Relaxed surfaces of Lu2Zr2O7 (Amm2)

Miller indices refer to the conventional cell with roughly a = 3.5 Å, b = 7.6 Å, c = 10.4 Å. A slab's termination, or an adsorbate's site, needn't be the most stable one. Unless it was free, the lattice is the bulk crystal's, which may come from another functional.

A (031) slab (10 Lu, 35 O and 10 Zr atoms), relaxed in r2SCAN with the first 23 atoms held:
55
Lattice="3.4522 0 0 0 16.0614 0 0 0 29.2215" pbc="T T F"
O 0 2.055 12.198
Lu 1.726 3.652 12.588
Zr 0 11.938 12.554
O 1.726 10.645 12.691
O 0 5.05 12.929
O 1.726 13.194 12.945
O 1.726 15.862 13.252
O 0 7.577 13.546
Lu 1.726 8.78 13.84
Zr 0 0.885 13.97
O 1.726 2.18 14.201
O 0 12.161 14.665
Zr 0 5.982 15.021
Lu 1.726 13.757 15.055
O 1.726 4.69 15.158
O 1.726 7.238 15.412
O 0 15.155 15.396
O 1.726 9.906 15.719
O 0 1.621 16.013
Lu 1.726 2.824 16.307
Zr 0 10.99 16.436
O 1.726 12.285 16.668
O 0 6.205 17.132
O 1.726 8.155 7.075
Zr 0 7.57 7.84
O 0 5.651 8.101
O 0 2.971 8.552
Lu 1.726 4.347 8.839
O 0 8.259 9.685
O 1.726 0.478 10.112
Zr 0 1.755 10.152
O 1.726 3.079 10.526
Lu 1.726 9.74 10.541
O 1.726 5.731 10.669
O 0 10.902 10.673
O 0 13.623 11.044
Lu 1.726 14.698 11.391
Zr 0 6.724 11.524
O 1.726 8.003 11.743
O 1.726 14.788 17.264
Zr 0 15.937 17.411
Lu 1.726 7.933 17.468
O 0 9.147 17.589
O 1.726 1.167 18.079
O 1.726 3.982 18.154
O 0 11.825 18.503
Lu 1.726 13.023 18.614
Zr 0 5.35 18.964
O 1.726 6.478 19.297
O 0 14.614 19.294
Lu 1.726 2.543 19.844
O 0 3.822 20.274
O 0 1.214 20.623
Zr 0 15.414 21.103
O 1.726 14.882 21.904

A (010) slab (6 Lu, 21 O and 6 Zr atoms), relaxed in r2SCAN:
33
Lattice="3.4522 0 0 0 10.4021 0 0 0 26.8547" pbc="T T F"
O 1.726 2.813 7.641
Zr 0 1.613 7.876
O 1.726 0.233 7.994
O 0 7.91 9.466
Lu 1.726 9.05 9.556
O 0 2.133 9.701
Lu 1.726 3.862 9.824
O 0 5.092 9.766
O 1.726 0.119 11.139
Zr 0 6.594 11.232
O 1.726 7.842 11.426
O 1.726 2.602 11.59
Zr 0 1.305 11.716
O 1.726 5.313 11.808
O 0 2.593 13.427
Lu 1.726 3.865 13.427
O 0 7.314 13.427
Lu 1.726 8.731 13.427
O 0 10.371 13.427
O 1.726 5.313 15.047
Zr 0 1.305 15.139
O 1.726 2.602 15.264
O 1.726 7.842 15.428
Zr 0 6.594 15.622
O 1.726 0.119 15.715
Lu 1.726 3.862 17.03
O 0 5.092 17.089
O 0 2.133 17.154
Lu 1.726 9.05 17.299
O 0 7.91 17.389
O 1.726 0.233 18.86
Zr 0 1.613 18.979
O 1.726 2.813 19.214

A (011) slab (4 Lu, 14 O and 4 Zr atoms), relaxed in r2SCAN with the first 10 atoms held:
22
Lattice="3.4522 0 0 0 6.4466 0 0 0 26.0717" pbc="T T F"
O 1.726 5.667 10.519
Lu 1.726 3.033 11.379
Zr 0 6.394 11.596
O 0 4.194 12.229
O 1.726 1.055 12.306
O 0 6.292 13.766
O 1.726 3.008 14.15
Lu 1.726 0.845 14.498
Zr 0 4.255 14.518
O 1.726 5.265 15.36
O 0 4.393 7.598
O 1.726 1.103 7.869
Lu 1.726 5.356 8.349
Zr 0 2.361 8.455
O 1.726 3.332 9.213
O 0 1.733 10.36
O 1.726 1.303 16.528
O 0 3.644 16.52
Lu 1.726 4.907 17.529
Zr 0 1.849 17.728
O 0 6.203 18.098
O 1.726 2.85 18.569

A (102) slab (8 Lu, 28 O and 8 Zr atoms), relaxed in r2SCAN with the first 22 atoms held:
44
Lattice="7.3128 0 0 -3.3449 6.5029 0 0 0 25.4055" pbc="T T F"
O 1.982 3.253 10.496
O -1.6 3.194 10.559
O 0.396 6.465 10.559
Lu 0.143 4.375 11.138
Lu 5.527 1.089 11.181
Zr 2.036 1.099 11.271
Zr 3.922 4.19 11.271
O -1.84 5.585 11.668
O 3.832 2.124 11.935
O 0.122 1.751 12.033
O 2.466 5.594 12.033
O 2.112 0.956 13.435
O 0.352 4.247 13.373
O 4.083 4.188 13.435
Lu -1.486 5.369 14.015
Zr 0.406 2.093 14.147
Lu 3.898 2.084 14.058
Zr 2.292 5.184 14.147
O 7.188 0.076 14.544
O 2.202 3.118 14.811
O 4.181 0.085 14.909
O 5.805 2.746 14.909
O -0.045 2.273 7.515
O 1.926 5.503 7.515
O 3.79 2.15 7.798
Lu 7.185 0.078 8.064
Lu 1.868 3.322 8.287
Zr 3.791 0.094 8.519
Zr 5.618 3.089 8.519
O -0.211 4.591 8.759
O 1.75 0.761 9.029
O 4.092 4.598 9.029
O 5.677 0.998 9.126
O -1.329 5.273 16.106
O 0.51 1.967 16.251
O 2.452 5.15 16.251
Lu -3.181 6.403 16.789
Zr -1.282 3.135 16.971
Zr 0.594 6.209 16.971
Lu 2.207 3.115 17.13
O 5.597 1.047 17.435
O 2.629 1.007 17.6
O 4.275 3.704 17.6
O 0.392 4.223 17.794
